Relaxed crystal structures

HoNiAl2 (Cmcm), relaxed in r2SCAN:
{"group": "Cmcm", "cell": {"a": 4.027, "b": 10.127, "c": 6.819}, "sites": [["Ho", "4c", 0, 0.0605, 0.25], ["Ni", "4c", 0, 0.7849, 0.25], ["Al", "8f", 0, 0.3412, 0.0547]]}

HoNiC2 (Amm2), relaxed in r2SCAN:
{"group": "Amm2", "cell": {"a": 3.556, "b": 4.472, "c": 5.96}, "sites": [["Ho", "2a", 0, 0, 0], ["Ni", "2b", 0.5, 0, 0.6094], ["C", "4e", 0.5, 0.153, 0.2999]]}

NbNiB2 (Pnma), relaxed in r2SCAN:
{"group": "Pnma", "cell": {"a": 5.398, "b": 3.238, "c": 8.796}, "sites": [["Nb", "4c", 0.1309, 0.25, 0.144], ["Ni", "4c", 0.1427, 0.25, 0.4427], ["B", "4c", -0.0301, 0.75, 0.3307], ["B", "4c", 0.2988, 0.75, 0.3363]]}

WNiP2 (P63/mmc), relaxed in r2SCAN:
{"group": "P6_3/mmc", "cell": {"a": 3.333, "c": 11.165}, "sites": [["Ni", "2a", 0, 0, 0], ["W", "2b", 0, 0, 0.25], ["P", "4f", "1/3", "2/3", 0.1129]]}

NiWN2 (P63/mmc), no spin, relaxed in r2SCAN:
{"group": "P6_3/mmc", "cell": {"a": 2.874, "c": 10.439}, "sites": [["Ni", "2a", 0, 0, 0], ["W", "2b", 0, 0, 0.25], ["N", "4f", "1/3", "2/3", 0.1267]]}

WNiIr2 (Cmcm), relaxed in r2SCAN:
{"group": "Cmcm", "cell": {"a": 5.435, "b": 9.286, "c": 4.33}, "sites": [["W", "4c", 0, 0.3307, 0.25], ["Ni", "4c", 0, 0.8361, 0.25], ["Ir", "8g", 0.2459, 0.0899, 0.25]]}

TaNiIr2 (Cmcm), relaxed in r2SCAN:
{"group": "Cmcm", "cell": {"a": 5.507, "b": 9.33, "c": 4.366}, "sites": [["Ta", "4c", 0, 0.3358, 0.25], ["Ni", "4c", 0, 0.8371, 0.25], ["Ir", "8g", 0.2411, 0.0865, 0.25]]}

VNiB2 (Pnma), relaxed in r2SCAN:
{"group": "Pnma", "cell": {"a": 7.718, "b": 2.974, "c": 5.995}, "sites": [["V", "4c", 0.3986, 0.75, 0.3807], ["Ni", "4c", 0.3923, 0.75, 0.8627], ["B", "4c", 0.3199, 0.25, 0.1228], ["B", "4c", 0.1989, 0.75, 0.1213]]}

TaNiB2 (Pnma), relaxed in r2SCAN:
{"group": "Pnma", "cell": {"a": 5.375, "b": 3.232, "c": 8.761}, "sites": [["Ta", "4c", 0.1314, 0.25, 0.1439], ["Ni", "4c", 0.145, 0.25, 0.4434], ["B", "4c", -0.0299, 0.75, 0.3302], ["B", "4c", 0.3005, 0.75, 0.3371]]}

HfNiB2 (Pnma), relaxed in r2SCAN:
{"group": "Pnma", "cell": {"a": 5.51, "b": 3.346, "c": 8.842}, "sites": [["Hf", "4c", 0.1333, 0.25, 0.1351], ["Ni", "4c", 0.1316, 0.25, 0.4387], ["B", "4c", -0.028, 0.75, 0.3279], ["B", "4c", 0.2939, 0.75, 0.3364]]}
